Relaxed structures: F-43m CdSe(100) on Pa-3 RuSe2(100)

2 cells of CdSe(100) on 1 of RuSe2(100), with [001] along [010]; the film is strained by −2.5% and −2.5% in the plane and +3.7% along its normal. The learned potential PET-MAD placed the film on the substrate, for up to three pairs of terminations. DFT then relaxed up to 6 Å on each side of the interface, with the rest of the substrate held and the rest of the film rigid, and the same atoms of each slab alone.

The interface (16 Cd, 16 Ru and 48 Se atoms), relaxed in r2SCAN+rVV10:
80
Lattice="5.9569 0 0 0 5.9569 0 0 0 60.48" pbc="T T F"
Se 5.226 0.703 6.977
Se 3.707 3.687 6.975
Ru 5.888 2.888 7.797
Ru 3.046 5.866 7.799
Se 2.259 2.216 8.307
Se 0.719 5.192 8.309
Se 5.238 2.257 9.943
Se 3.7 5.235 9.944
Ru 0.002 0.006 10.638
Ru 2.982 2.984 10.637
Se 2.253 0.734 11.355
Se 0.727 3.71 11.354
Se 5.243 0.714 12.908
Se 3.692 3.692 12.908
Ru 2.978 0 13.622
Ru 0 2.978 13.622
Se 2.264 2.264 14.336
Se 0.714 5.243 14.336
Se 5.243 2.264 15.887
Se 3.692 5.243 15.887
Ru 0 0 16.601
Ru 2.978 2.978 16.601
Se 2.264 0.714 17.315
Se 0.714 3.692 17.315
Se 5.243 0.714 18.865
Se 3.692 3.692 18.865
Ru 2.978 0 19.579
Ru 0 2.978 19.579
Se 2.264 2.264 20.293
Se 0.714 5.243 20.293
Se 5.243 2.264 21.844
Se 3.692 5.243 21.844
Ru 0 0 22.558
Ru 2.978 2.978 22.558
Se 2.264 0.714 23.272
Se 0.714 3.692 23.272
Se 5.239 0.716 24.818
Se 3.693 3.696 24.817
Ru 5.951 2.978 25.536
Ru 2.98 5.955 25.532
Se 2.265 2.27 26.244
Se 0.707 5.243 26.247
Se 5.221 2.228 27.812
Se 3.711 5.198 27.817
Ru 2.942 2.928 28.482
Ru 0.032 5.908 28.472
Se 2.278 0.703 29.104
Se 0.682 3.66 29.166
Se 5.555 0.639 31.043
Se 3.425 3.208 31.078
Cd 1.793 5.187 31.352
Cd 1.452 2.064 32.392
Cd 4.585 4.929 32.796
Se 2.827 0.414 34.184
Se 0.015 3.285 34.256
Cd 4.41 1.844 35.807
Cd 1.431 4.822 35.807
Se 5.899 0.355 37.391
Se 2.921 3.333 37.391
Cd 1.431 1.844 38.975
Cd 4.41 4.822 38.975
Se 2.921 0.355 40.559
Se 5.899 3.333 40.559
Cd 4.41 1.844 42.143
Cd 1.431 4.822 42.143
Se 5.899 0.355 43.726
Se 2.921 3.333 43.726
Cd 1.431 1.844 45.31
Cd 4.41 4.822 45.31
Se 2.921 0.355 46.894
Se 5.899 3.333 46.894
Cd 4.41 1.844 48.478
Cd 1.431 4.822 48.478
Se 5.885 0.359 50.054
Se 2.925 3.32 50.052
Cd 1.428 1.839 51.654
Cd 4.402 4.819 51.654
Se 2.684 0.118 53.27
Se 0.178 3.57 53.263
Cd 4.407 1.848 53.419

The strained slab of F-43m CdSe(100) alone (16 Cd and 16 Se atoms), relaxed in r2SCAN+rVV10:
32
Lattice="5.9569 0 0 0 5.9569 0 0 0 35.84" pbc="T T F"
Cd 1.374 4.808 6.646
Se 5.61 0.579 6.794
Se 3.102 3.084 6.792
Cd 1.381 1.829 8.408
Cd 4.357 4.807 8.406
Se 2.86 0.334 10.008
Se 5.857 3.331 10.008
Cd 4.358 1.833 11.582
Cd 1.38 4.811 11.582
Se 5.847 0.343 13.166
Se 2.869 3.322 13.166
Cd 1.38 1.833 14.75
Cd 4.358 4.811 14.75
Se 2.869 0.343 16.334
Se 5.847 3.322 16.334
Cd 4.358 1.833 17.918
Cd 1.38 4.811 17.918
Se 5.847 0.343 19.502
Se 2.869 3.322 19.502
Cd 1.38 1.833 21.085
Cd 4.358 4.811 21.085
Se 2.869 0.343 22.669
Se 5.847 3.322 22.669
Cd 4.358 1.833 24.253
Cd 1.38 4.811 24.253
Se 5.833 0.347 25.829
Se 2.873 3.308 25.827
Cd 1.376 1.827 27.429
Cd 4.35 4.808 27.429
Se 2.632 0.107 29.045
Se 0.126 3.558 29.038
Cd 4.355 1.836 29.194

The interface (16 Cd, 16 Ru and 48 Se atoms), relaxed in r2SCAN+rVV10:
80
Lattice="5.9569 0 0 0 5.9569 0 0 0 64" pbc="T T F"
Se 5.226 0.703 7.559
Se 3.707 3.687 7.556
Ru 5.888 2.888 8.379
Ru 3.046 5.866 8.381
Se 2.259 2.216 8.889
Se 0.719 5.192 8.89
Se 5.238 2.257 10.525
Se 3.7 5.235 10.525
Ru 0.002 0.006 11.219
Ru 2.982 2.984 11.219
Se 2.253 0.734 11.937
Se 0.727 3.71 11.935
Se 5.243 0.714 13.49
Se 3.692 3.692 13.49
Ru 2.978 0 14.204
Ru 0 2.978 14.204
Se 2.264 2.264 14.918
Se 0.714 5.243 14.918
Se 5.243 2.264 16.468
Se 3.692 5.243 16.468
Ru 0 0 17.182
Ru 2.978 2.978 17.182
Se 2.264 0.714 17.896
Se 0.714 3.692 17.896
Se 5.243 0.714 19.447
Se 3.692 3.692 19.447
Ru 2.978 0 20.161
Ru 0 2.978 20.161
Se 2.264 2.264 20.875
Se 0.714 5.243 20.875
Se 5.243 2.264 22.425
Se 3.692 5.243 22.425
Ru 0 0 23.139
Ru 2.978 2.978 23.139
Se 2.264 0.714 23.853
Se 0.714 3.692 23.853
Se 5.244 0.708 25.399
Se 3.7 3.696 25.395
Ru 0.004 2.979 26.126
Ru 2.979 5.951 26.116
Se 2.256 2.25 26.817
Se 0.711 5.242 26.82
Se 5.219 2.222 28.39
Se 3.677 5.21 28.414
Ru 2.933 2.912 28.985
Ru 5.945 5.927 29.036
Se 2.199 0.724 29.747
Se 0.73 3.715 29.791
Se 5.423 0.414 31.437
Cd 5.843 2.846 32.338
Cd 3.043 0.176 32.44
Se 4.403 4.273 34.002
Se 1.521 1.466 34.082
Cd 0.099 5.697 35.552
Cd 3.12 2.756 35.685
Se 4.582 1.263 37.201
Se 1.604 4.242 37.201
Cd 0.115 2.752 38.785
Cd 3.093 5.731 38.785
Se 1.604 1.263 40.368
Se 4.582 4.242 40.368
Cd 3.093 2.752 41.952
Cd 0.115 5.731 41.952
Se 4.582 1.263 43.536
Se 1.604 4.242 43.536
Cd 0.115 2.752 45.12
Cd 3.093 5.731 45.12
Se 1.604 1.263 46.704
Se 4.582 4.242 46.704
Cd 3.093 2.752 48.288
Cd 0.115 5.731 48.288
Se 4.582 1.263 49.872
Se 1.604 4.242 49.872
Cd 0.102 2.737 51.452
Cd 3.104 5.746 51.454
Se 1.606 1.268 53.048
Se 4.587 4.243 53.044
Cd 2.762 3.1 54.574
Cd 0.455 5.397 54.574
Se 1.578 4.218 56.46

The strained slab of F-43m CdSe(100) alone (16 Cd and 16 Se atoms), relaxed in r2SCAN+rVV10:
32
Lattice="5.9569 0 0 0 5.9569 0 0 0 40.32" pbc="T T F"
Se 4.656 1.212 7.236
Cd 3.45 0.125 9.129
Cd 5.751 2.414 9.128
Se 4.603 4.24 10.646
Se 1.629 1.265 10.655
Cd 3.12 2.753 12.247
Cd 0.164 5.698 12.242
Se 4.616 1.248 13.824
Se 1.637 4.226 13.824
Cd 0.148 2.737 15.408
Cd 3.127 5.715 15.408
Se 1.637 1.248 16.992
Se 4.616 4.226 16.992
Cd 3.127 2.737 18.576
Cd 0.148 5.715 18.576
Se 4.616 1.248 20.16
Se 1.637 4.226 20.16
Cd 0.148 2.737 21.744
Cd 3.127 5.715 21.744
Se 1.637 1.248 23.328
Se 4.616 4.226 23.328
Cd 3.127 2.737 24.912
Cd 0.148 5.715 24.912
Se 4.616 1.248 26.496
Se 1.637 4.226 26.496
Cd 0.136 2.721 28.076
Cd 3.138 5.731 28.077
Se 1.639 1.252 29.672
Se 4.62 4.228 29.667
Cd 2.796 3.085 31.197
Cd 0.489 5.382 31.197
Se 1.612 4.203 33.084
